Relaxed structures: F-43m LiZnN(110) on P21/c TaON(100)

3 cells of LiZnN(110) on 2 of TaON(100), with [001] along [010]; the film is strained by +3.5% and +0.4% in the plane and −0.6% along its normal. The learned potential PET-MAD placed the film on the substrate, for up to three pairs of terminations. DFT then relaxed up to 6 Å on each side of the interface, with the rest of the substrate held and the rest of the film rigid, and the same atoms of each slab alone.

The interface (39 Li, 71 N, 32 O, 32 Ta and 39 Zn atoms), relaxed in r2SCAN+rVV10:
213
Lattice="5.0313 0 0 0 10.3478 0 0 0 56" pbc="T T F"
O 1.169 0.209 7.429
O 1.349 2.797 7.429
O 1.169 5.383 7.429
O 1.349 7.971 7.429
Ta 2.157 1.402 8.571
Ta 0.357 3.987 8.574
Ta 2.157 6.575 8.571
Ta 0.357 9.161 8.574
N 3.767 0.172 9.162
N 3.779 2.757 9.164
N 3.767 5.346 9.162
N 3.779 7.931 9.164
N 1.295 0.059 9.916
N 1.22 2.645 9.917
N 1.295 5.233 9.916
N 1.22 7.819 9.917
Ta 4.754 1.399 10.531
Ta 2.793 3.986 10.529
Ta 4.754 6.573 10.531
Ta 2.793 9.16 10.529
O 3.395 2.288 11.657
O 4.152 4.875 11.656
O 3.395 7.462 11.657
O 4.152 10.049 11.656
O 0.858 1.373 12.31
O 1.659 3.96 12.308
O 0.858 6.547 12.31
O 1.659 9.134 12.308
Ta 2.291 2.242 13.413
Ta 0.225 4.829 13.413
Ta 2.291 7.416 13.413
Ta 0.225 10.003 13.413
N 3.742 0.995 14.145
N 3.805 3.582 14.145
N 3.742 6.169 14.145
N 3.805 8.756 14.145
N 1.29 0.886 14.704
N 1.226 3.473 14.704
N 1.29 6.06 14.704
N 1.226 8.647 14.704
Ta 4.807 2.226 15.435
Ta 2.74 4.813 15.435
Ta 4.807 7.4 15.435
Ta 2.74 9.987 15.435
O 4.168 0.496 16.559
O 3.379 3.083 16.559
O 4.168 5.67 16.559
O 3.379 8.257 16.559
O 0.864 2.208 17.177
O 1.652 4.795 17.177
O 0.864 7.382 17.177
O 1.652 9.969 17.177
Ta 0.225 0.478 18.301
Ta 2.291 3.065 18.301
Ta 0.225 5.652 18.301
Ta 2.291 8.239 18.301
N 3.742 1.818 19.033
N 3.805 4.405 19.033
N 3.742 6.992 19.033
N 3.805 9.579 19.033
N 1.29 1.709 19.592
N 1.226 4.296 19.592
N 1.29 6.883 19.592
N 1.226 9.47 19.592
Ta 2.74 0.463 20.323
Ta 4.807 3.049 20.323
Ta 2.74 5.636 20.323
Ta 4.807 8.223 20.323
O 3.372 3.896 21.429
O 4.192 6.474 21.41
O 3.342 9.063 21.415
O 4.177 1.321 21.455
O 1.665 5.611 22.05
O 0.865 8.198 22.049
O 1.648 0.446 22.138
O 0.889 3.011 22.1
Ta 0.254 6.474 23.127
Ta 2.299 3.84 23.179
Ta 2.272 9.116 23.183
Ta 0.206 1.312 23.294
N 3.779 2.686 23.834
N 3.802 5.229 23.786
N 3.711 7.771 23.771
N 3.934 10.255 23.755
N 1.237 5.151 24.482
N 1.227 7.745 24.484
N 1.245 2.581 24.695
N 1.33 10.316 24.717
Ta 2.782 6.482 25.027
Ta 4.707 3.897 25.099
Ta 4.732 9.071 25.086
Ta 2.323 1.329 25.967
O 3.669 5.195 26.29
O 3.684 7.74 26.28
O 3.765 2.65 26.446
O 3.776 10.309 26.391
Li 2.719 9.016 27.238
Li 2.739 3.945 27.308
N 1.359 1.313 27.596
Zn 1.02 6.49 27.745
Li 3.66 6.476 27.732
Zn 0.109 2.979 28.025
N 1.133 4.674 27.978
N 1.131 8.309 27.967
Zn 0.098 10 28.012
Zn 2.584 1.316 29.37
Li 4.89 4.876 29.522
Li 4.894 8.105 29.516
N 3.809 3.015 29.566
Zn 2.437 4.787 29.611
Zn 2.443 8.208 29.592
N 3.81 9.968 29.561
N 3.65 6.492 29.678
Li 4.941 1.315 29.8
N 1.287 1.317 31.216
Li 2.568 2.979 31.235
Li 2.568 10.002 31.235
Zn 0.045 3.099 31.291
N 1.235 4.773 31.305
Li 2.461 6.498 31.311
Zn 4.975 6.493 31.292
N 1.238 8.212 31.299
Zn 0.046 9.882 31.29
Zn 2.512 1.318 32.982
Li 5.028 1.318 32.982
N 3.77 3.043 32.982
Zn 2.512 4.767 32.982
Li 5.028 4.767 32.982
N 3.77 6.492 32.982
Zn 2.512 8.217 32.982
Li 5.028 8.217 32.982
N 3.77 9.941 32.982
N 1.254 1.318 34.691
Li 2.512 3.043 34.691
Zn 5.028 3.043 34.691
N 1.254 4.767 34.691
Li 2.512 6.492 34.691
Zn 5.028 6.492 34.691
N 1.254 8.217 34.691
Li 2.512 9.941 34.691
Zn 5.028 9.941 34.691
Zn 2.512 1.318 36.399
Li 5.028 1.318 36.399
N 3.77 3.043 36.399
Zn 2.512 4.767 36.399
Li 5.028 4.767 36.399
N 3.77 6.492 36.399
Zn 2.512 8.217 36.399
Li 5.028 8.217 36.399
N 3.77 9.941 36.399
N 1.254 1.318 38.107
Li 2.512 3.043 38.107
Zn 5.028 3.043 38.107
N 1.254 4.767 38.107
Li 2.512 6.492 38.107
Zn 5.028 6.492 38.107
N 1.254 8.217 38.107
Li 2.512 9.941 38.107
Zn 5.028 9.941 38.107
Zn 2.512 1.318 39.816
Li 5.028 1.318 39.816
N 3.77 3.043 39.816
Zn 2.512 4.767 39.816
Li 5.028 4.767 39.816
N 3.77 6.492 39.816
Zn 2.512 8.217 39.816
Li 5.028 8.217 39.816
N 3.77 9.941 39.816
N 1.254 1.318 41.524
Li 2.512 3.043 41.524
Zn 5.028 3.043 41.524
N 1.254 4.767 41.524
Li 2.512 6.492 41.524
Zn 5.028 6.492 41.524
N 1.254 8.217 41.524
Li 2.512 9.941 41.524
Zn 5.028 9.941 41.524
Zn 2.512 1.318 43.232
Li 5.028 1.318 43.232
N 3.77 3.043 43.232
Zn 2.512 4.767 43.232
Li 5.028 4.767 43.232
N 3.77 6.492 43.232
Zn 2.512 8.217 43.232
Li 5.028 8.217 43.232
N 3.77 9.941 43.232
N 1.252 1.319 44.912
Zn 0.021 3.044 44.904
Li 2.524 3.042 44.948
N 1.252 4.768 44.912
Zn 0.021 6.494 44.904
Li 2.524 6.491 44.948
N 1.252 8.217 44.912
Zn 0.021 9.943 44.904
Li 2.524 9.94 44.948
Li 4.95 1.32 46.556
Li 4.95 4.769 46.556
Li 4.95 8.219 46.556
Zn 2.483 1.318 46.69
N 3.756 3.044 46.678
Zn 2.483 4.767 46.69
N 3.756 6.493 46.678
Zn 2.483 8.216 46.69
N 3.756 9.943 46.678
Zn 0.224 3.045 48.114
Zn 0.224 6.495 48.114
Zn 0.224 9.944 48.114
N 1.207 1.319 48.248
N 1.207 4.768 48.248
N 1.207 8.217 48.248
Li 2.479 3.042 48.602
Li 2.479 6.491 48.602
Li 2.479 9.94 48.602

The strained slab of F-43m LiZnN(110) alone (39 Li, 39 N and 39 Zn atoms), relaxed in r2SCAN+rVV10:
117
Lattice="5.0313 0 0 0 10.3478 0 0 0 34.56" pbc="T T F"
Li 2.55 3.013 6.784
Li 2.551 6.461 6.788
Li 2.547 9.907 6.788
N 1.277 1.29 7.14
N 1.28 4.74 7.14
N 1.279 8.19 7.141
Zn 0.295 3.016 7.274
Zn 0.294 6.466 7.273
Zn 0.292 9.915 7.274
Zn 2.559 1.289 8.697
N 3.828 3.015 8.71
Zn 2.558 4.737 8.698
N 3.827 6.464 8.711
Zn 2.557 8.186 8.699
N 3.827 9.913 8.711
Li 5.028 1.292 8.834
Li 5.028 4.74 8.834
Li 5.027 8.19 8.834
Li 2.599 3.012 10.439
Li 2.598 6.46 10.439
Li 2.597 9.912 10.439
N 1.322 1.29 10.476
Zn 0.093 3.015 10.485
N 1.322 4.738 10.476
Zn 0.092 6.465 10.486
N 1.322 8.189 10.476
Zn 0.092 9.914 10.485
Li 0.064 1.289 12.156
Zn 2.58 1.289 12.156
N 3.838 3.013 12.156
Li 0.064 4.738 12.156
Zn 2.58 4.738 12.156
N 3.838 6.463 12.156
Li 0.064 8.187 12.156
Zn 2.58 8.187 12.156
N 3.838 9.912 12.156
N 1.322 1.289 13.865
Zn 0.064 3.013 13.865
Li 2.58 3.013 13.865
N 1.322 4.738 13.865
Zn 0.064 6.463 13.865
Li 2.58 6.463 13.865
N 1.322 8.187 13.865
Zn 0.064 9.912 13.865
Li 2.58 9.912 13.865
Li 0.064 1.289 15.573
Zn 2.58 1.289 15.573
N 3.838 3.013 15.573
Li 0.064 4.738 15.573
Zn 2.58 4.738 15.573
N 3.838 6.463 15.573
Li 0.064 8.187 15.573
Zn 2.58 8.187 15.573
N 3.838 9.912 15.573
N 1.322 1.289 17.281
Zn 0.064 3.013 17.281
Li 2.58 3.013 17.281
N 1.322 4.738 17.281
Zn 0.064 6.463 17.281
Li 2.58 6.463 17.281
N 1.322 8.187 17.281
Zn 0.064 9.912 17.281
Li 2.58 9.912 17.281
Li 0.064 1.289 18.99
Zn 2.58 1.289 18.99
N 3.838 3.013 18.99
Li 0.064 4.738 18.99
Zn 2.58 4.738 18.99
N 3.838 6.463 18.99
Li 0.064 8.187 18.99
Zn 2.58 8.187 18.99
N 3.838 9.912 18.99
N 1.322 1.289 20.698
Zn 0.064 3.013 20.698
Li 2.58 3.013 20.698
N 1.322 4.738 20.698
Zn 0.064 6.463 20.698
Li 2.58 6.463 20.698
N 1.322 8.187 20.698
Zn 0.064 9.912 20.698
Li 2.58 9.912 20.698
Li 0.064 1.289 22.406
Zn 2.58 1.289 22.406
N 3.838 3.013 22.406
Li 0.064 4.738 22.406
Zn 2.58 4.738 22.406
N 3.838 6.463 22.406
Li 0.064 8.187 22.406
Zn 2.58 8.187 22.406
N 3.838 9.912 22.406
N 1.32 1.29 24.086
Zn 0.089 3.015 24.078
Li 2.592 3.012 24.122
N 1.32 4.739 24.086
Zn 0.089 6.464 24.078
Li 2.592 6.461 24.122
N 1.32 8.188 24.086
Zn 0.089 9.913 24.078
Li 2.592 9.911 24.122
Li 5.018 1.291 25.73
Li 5.018 4.74 25.73
Li 5.018 8.189 25.73
Zn 2.551 1.288 25.864
N 3.823 3.014 25.852
Zn 2.551 4.737 25.864
N 3.823 6.464 25.852
Zn 2.551 8.187 25.864
N 3.823 9.913 25.852
Zn 0.291 3.016 27.288
Zn 0.291 6.465 27.288
Zn 0.291 9.914 27.288
N 1.275 1.29 27.422
N 1.275 4.739 27.422
N 1.275 8.188 27.422
Li 2.547 3.012 27.776
Li 2.547 6.462 27.776
Li 2.547 9.911 27.776
